Relaxed structures: P63/mmc AgAlO2(10-10) on Fd-3m ZnGa2O4(100)

2 cells of AgAlO2(10-10) on 2 of ZnGa2O4(100), with [1-210] along [011]; the film is strained by +2.5% and −3.7% in the plane and +0.4% along its normal. The learned potential PET-MAD placed the film on the substrate, for up to three pairs of terminations. DFT then relaxed up to 6 Å on each side of the interface, with the rest of the substrate held and the rest of the film rigid, and the same atoms of each slab alone.

The strained slab of P63/mmc AgAlO2(10-10) alone (32 Ag, 32 Al and 64 O atoms), relaxed in r2SCAN+rVV10:
128
Lattice="5.8848 0 0 0 11.7696 0 0 0 33.6" pbc="T T F"
Ag 1.354 4.745 7.061
Ag 4.297 4.745 7.061
O 1.354 2.667 7.241
O 4.296 2.667 7.241
O 1.353 6.823 7.244
O 4.296 6.823 7.244
Al 2.825 1.993 8.102
Al 5.767 1.993 8.102
Al 2.825 7.498 8.105
Al 5.767 7.498 8.105
O 1.353 0.9 8.845
O 4.296 0.9 8.845
O 1.353 8.592 8.847
O 4.296 8.592 8.847
Ag 1.354 10.63 8.833
Ag 4.296 10.631 8.833
Ag 2.825 4.746 9.687
Ag 5.767 4.746 9.687
O 2.825 2.717 9.783
O 5.767 2.717 9.782
O 2.824 6.775 9.785
O 5.767 6.775 9.785
Al 1.353 1.779 10.57
Al 4.296 1.779 10.57
Al 1.353 7.713 10.572
Al 4.296 7.713 10.572
O 2.825 0.887 11.391
O 5.767 0.886 11.391
O 2.825 8.607 11.393
O 5.767 8.607 11.393
Ag 2.825 10.631 11.376
Ag 5.767 10.631 11.376
O 1.353 2.705 12.224
O 4.295 2.705 12.224
Ag 1.353 4.747 12.207
Ag 4.296 4.747 12.207
O 1.353 6.789 12.227
O 4.295 6.789 12.227
Al 2.824 1.805 13.057
Al 5.766 1.805 13.057
Al 2.824 7.69 13.06
Al 5.766 7.69 13.06
O 1.352 0.898 13.892
O 4.294 0.898 13.892
O 1.354 8.598 13.893
O 4.296 8.598 13.893
Ag 1.354 10.632 13.892
Ag 4.296 10.632 13.892
O 2.825 2.712 14.718
O 5.767 2.712 14.718
Ag 2.825 4.748 14.715
Ag 5.768 4.748 14.715
O 2.823 6.783 14.721
O 5.766 6.783 14.721
Al 1.353 1.805 15.552
Al 4.295 1.805 15.552
Al 1.353 7.69 15.555
Al 4.295 7.69 15.555
O 2.823 0.898 16.386
O 5.766 0.898 16.386
O 2.825 8.598 16.387
O 5.768 8.598 16.387
Ag 2.825 10.632 16.387
Ag 5.768 10.632 16.387
O 1.354 2.712 17.213
O 4.296 2.712 17.213
Ag 1.354 4.748 17.21
Ag 4.296 4.748 17.21
O 1.352 6.783 17.216
O 4.295 6.783 17.216
Al 2.824 1.805 18.047
Al 5.766 1.805 18.047
Al 2.824 7.69 18.05
Al 5.766 7.69 18.05
O 1.352 0.898 18.881
O 4.294 0.898 18.881
O 1.354 8.598 18.882
O 4.296 8.598 18.882
Ag 1.354 10.632 18.882
Ag 4.296 10.632 18.882
O 2.825 2.712 19.708
O 5.767 2.712 19.708
Ag 2.825 4.748 19.705
Ag 5.768 4.748 19.705
O 2.823 6.783 19.711
O 5.766 6.783 19.711
Al 1.353 1.805 20.542
Al 4.295 1.805 20.542
Al 1.353 7.69 20.544
Al 4.295 7.69 20.544
O 2.824 0.903 21.367
O 5.766 0.903 21.367
O 2.825 8.591 21.369
O 5.767 8.591 21.369
Ag 2.827 10.632 21.39
Ag 5.769 10.632 21.39
O 1.353 2.723 22.199
O 4.295 2.723 22.199
Ag 1.355 4.748 22.223
Ag 4.298 4.748 22.223
O 1.353 6.771 22.202
O 4.295 6.771 22.202
Al 2.823 1.826 23.027
Al 5.766 1.826 23.027
Al 2.823 7.668 23.03
Al 5.766 7.668 23.03
O 1.353 0.891 23.803
O 4.295 0.891 23.803
O 1.353 8.602 23.807
O 4.295 8.602 23.807
Ag 1.355 10.631 23.905
Ag 4.297 10.631 23.905
O 2.823 2.701 24.748
O 5.765 2.701 24.748
O 2.822 6.79 24.75
O 5.765 6.79 24.75
Ag 2.825 4.746 24.757
Ag 5.768 4.746 24.757
Al 1.352 1.612 25.497
Al 4.294 1.612 25.497
Al 1.351 7.878 25.499
Al 4.293 7.878 25.499
O 2.822 0.937 26.356
O 5.765 0.937 26.356
O 2.822 8.554 26.357
O 5.765 8.554 26.357
Ag 2.827 10.63 26.547
Ag 5.769 10.63 26.547

The interface (32 Ag, 32 Al, 36 Ga, 136 O and 18 Zn atoms), relaxed in r2SCAN+rVV10:
254
Lattice="5.8848 0 0 0 11.7696 0 0 0 53.76" pbc="T T F"
O 1.43 2.676 6.944
O 1.43 8.561 6.944
O 4.224 3.878 6.963
O 4.224 9.763 6.963
Ga 5.842 3.439 7.306
Ga 5.842 9.323 7.306
Zn 2.922 2.997 7.999
Zn 2.922 8.882 7.999
O 5.827 1.24 9.101
O 0.058 4.543 9.053
O 5.827 7.125 9.101
O 0.058 10.428 9.053
O 2.95 1.308 9.225
Ga 4.431 5.833 9.25
O 2.95 7.192 9.225
Ga 4.431 11.718 9.25
Ga 1.42 0.058 9.304
O 2.896 4.616 9.307
Ga 1.42 5.943 9.304
O 2.896 10.501 9.307
Zn 0.006 2.873 10.23
Zn 0.006 8.758 10.23
O 1.605 0.027 11.237
O 1.605 5.912 11.237
O 4.273 5.873 11.209
O 4.273 11.758 11.209
Ga 2.963 1.48 11.262
Ga 2.927 4.418 11.28
Ga 2.963 7.365 11.262
Ga 2.927 10.302 11.28
O 1.61 2.937 11.359
O 4.279 2.945 11.356
O 1.61 8.822 11.359
O 4.279 8.83 11.356
Zn 5.872 0.001 12.345
Zn 5.872 5.886 12.345
O 2.942 1.605 13.257
O 2.942 4.279 13.257
O 2.942 7.49 13.257
O 2.942 10.164 13.257
O 0 1.605 13.447
Ga 1.471 2.942 13.352
Ga 4.414 2.942 13.352
O 0 4.279 13.447
O 0 7.49 13.447
Ga 1.471 8.827 13.352
Ga 4.414 8.827 13.352
O 0 10.164 13.447
Zn 2.942 0 14.392
Zn 2.942 5.885 14.392
O 1.337 2.942 15.338
O 4.548 2.942 15.338
O 1.337 8.827 15.338
O 4.548 8.827 15.338
Ga 0 1.471 15.433
Ga 0 4.414 15.433
Ga 0 7.356 15.433
Ga 0 10.298 15.433
O 1.337 0 15.528
O 4.548 0 15.528
O 1.337 5.885 15.528
O 4.548 5.885 15.528
Zn 2.942 2.942 16.473
Zn 2.942 8.827 16.473
O 0 1.337 17.418
O 0 4.548 17.418
O 0 7.222 17.418
O 0 10.433 17.418
Ga 1.471 0 17.513
Ga 4.414 0 17.513
Ga 1.471 5.885 17.513
Ga 4.414 5.885 17.513
O 2.942 1.337 17.608
O 2.942 4.548 17.608
O 2.942 7.222 17.608
O 2.942 10.433 17.608
Zn 0 2.942 18.553
Zn 0 8.827 18.553
O 1.605 0 19.499
O 4.279 0 19.499
O 1.605 5.885 19.499
O 4.279 5.885 19.499
Ga 2.942 1.471 19.594
Ga 2.942 4.414 19.594
Ga 2.942 7.356 19.594
Ga 2.942 10.298 19.594
O 1.605 2.942 19.689
O 4.279 2.942 19.689
O 1.605 8.827 19.689
O 4.279 8.827 19.689
Zn 0.004 0.051 20.696
Zn 0.004 5.834 20.695
O 2.864 1.575 21.578
Ga 1.384 2.942 21.58
Ga 4.443 2.943 21.621
O 2.864 4.31 21.578
O 3.024 7.504 21.59
Ga 4.5 8.827 21.583
O 3.024 10.15 21.59
Ga 1.553 8.827 21.725
O 0.01 1.639 21.818
O 0.01 4.246 21.817
O 0.031 7.511 21.804
O 0.031 10.143 21.804
Zn 2.988 5.923 22.758
Zn 2.987 11.732 22.757
O 4.098 2.943 23.434
O 1.476 8.827 23.63
O 4.707 6.056 23.814
Ga 0.201 7.358 23.789
Ga 0.2 10.296 23.789
O 4.706 11.597 23.813
O 1.573 6.088 24.248
O 1.572 11.566 24.247
Ga 5.072 1.545 24.289
Ga 5.071 4.34 24.292
O 4.952 8.827 24.384
O 0.466 2.942 24.667
Zn 2.402 2.942 24.697
O 3.534 1.551 25.416
O 3.534 4.333 25.418
Ga 2.612 0.028 25.759
Ga 2.612 5.856 25.761
Zn 3.857 8.827 25.953
O 3.402 7.171 26.769
O 3.402 10.483 26.768
O 1.937 0.758 27.414
Ag 1.981 2.942 27.449
Ag 4.952 2.943 27.409
O 1.936 5.127 27.415
O 5.013 0.843 27.592
O 5.012 5.042 27.595
Al 3.559 5.986 28.314
Al 3.56 11.669 28.312
Al 0.538 0.137 28.456
Al 0.537 5.749 28.458
Ag 2.029 8.828 29.087
Ag 5.023 8.827 29.142
O 2.004 6.791 29.186
O 5.021 6.825 29.208
O 5.022 10.83 29.207
O 2.005 10.864 29.184
Ag 3.51 2.943 29.935
O 3.504 0.886 29.993
Ag 0.551 2.943 29.993
O 3.504 4.999 29.995
O 0.577 0.928 30.088
O 0.576 4.957 30.091
Al 2.051 5.897 30.863
Al 4.972 5.892 30.873
Al 2.052 11.759 30.86
Al 4.972 11.764 30.871
O 0.569 6.795 31.696
O 3.513 6.797 31.689
Ag 0.579 8.828 31.673
Ag 3.511 8.828 31.658
O 0.569 10.861 31.695
O 3.513 10.859 31.687
O 2.047 0.908 32.519
O 4.978 0.909 32.519
Ag 2.047 2.943 32.491
Ag 4.974 2.943 32.498
O 2.047 4.979 32.521
O 4.977 4.978 32.522
Al 0.57 0.001 33.35
Al 3.512 0.001 33.35
Al 0.57 5.886 33.353
Al 3.512 5.886 33.353
O 2.042 6.794 34.186
O 4.985 6.794 34.186
Ag 2.042 8.829 34.185
Ag 4.985 8.829 34.185
O 2.04 10.864 34.185
O 4.983 10.864 34.185
O 0.571 0.908 35.011
O 3.513 0.908 35.011
Ag 0.571 2.944 35.008
Ag 3.514 2.944 35.008
O 0.569 4.979 35.015
O 3.512 4.979 35.015
Al 2.041 0.001 35.845
Al 4.984 0.001 35.845
Al 2.041 5.886 35.848
Al 4.983 5.886 35.848
O 0.571 6.794 36.68
O 3.514 6.794 36.68
Ag 0.571 8.829 36.68
Ag 3.514 8.829 36.68
O 0.569 10.864 36.679
O 3.511 10.864 36.679
O 2.042 0.908 37.506
O 4.984 0.908 37.506
Ag 2.042 2.944 37.503
Ag 4.985 2.944 37.503
O 2.041 4.979 37.509
O 4.983 4.979 37.509
Al 0.57 0.001 38.34
Al 3.512 0.001 38.34
Al 0.57 5.886 38.343
Al 3.512 5.886 38.343
O 2.042 6.794 39.175
O 4.985 6.794 39.175
Ag 2.042 8.829 39.175
Ag 4.985 8.829 39.175
O 2.04 10.864 39.174
O 4.983 10.864 39.174
O 0.571 0.908 40.001
O 3.513 0.908 40.001
Ag 0.571 2.944 39.998
Ag 3.514 2.944 39.998
O 0.569 4.979 40.004
O 3.512 4.979 40.004
Al 2.041 0.001 40.835
Al 4.984 0.001 40.835
Al 2.041 5.886 40.837
Al 4.983 5.886 40.837
O 0.57 6.787 41.662
O 3.513 6.787 41.662
Ag 0.573 8.828 41.683
Ag 3.515 8.828 41.683
O 0.57 10.869 41.66
O 3.512 10.869 41.66
O 2.041 0.919 42.492
O 4.983 0.919 42.492
Ag 2.043 2.944 42.516
Ag 4.986 2.944 42.516
O 2.041 4.967 42.495
O 4.983 4.967 42.495
Al 0.569 0.022 43.32
Al 3.512 0.022 43.32
Al 0.569 5.864 43.323
Al 3.512 5.864 43.323
O 2.041 6.798 44.1
O 4.984 6.798 44.1
O 2.041 10.857 44.096
O 4.983 10.857 44.096
Ag 2.043 8.827 44.198
Ag 4.985 8.827 44.198
O 0.569 0.897 45.041
O 3.511 0.897 45.041
Ag 0.571 2.942 45.05
Ag 3.514 2.942 45.05
O 0.568 4.986 45.043
O 3.511 4.986 45.043
Al 2.039 6.074 45.792
Al 4.982 6.074 45.792
Al 2.04 11.578 45.79
Al 4.982 11.578 45.79
O 0.568 6.75 46.65
O 3.511 6.75 46.65
O 0.568 10.903 46.649
O 3.511 10.903 46.649
Ag 0.573 8.826 46.84
Ag 3.515 8.826 46.84
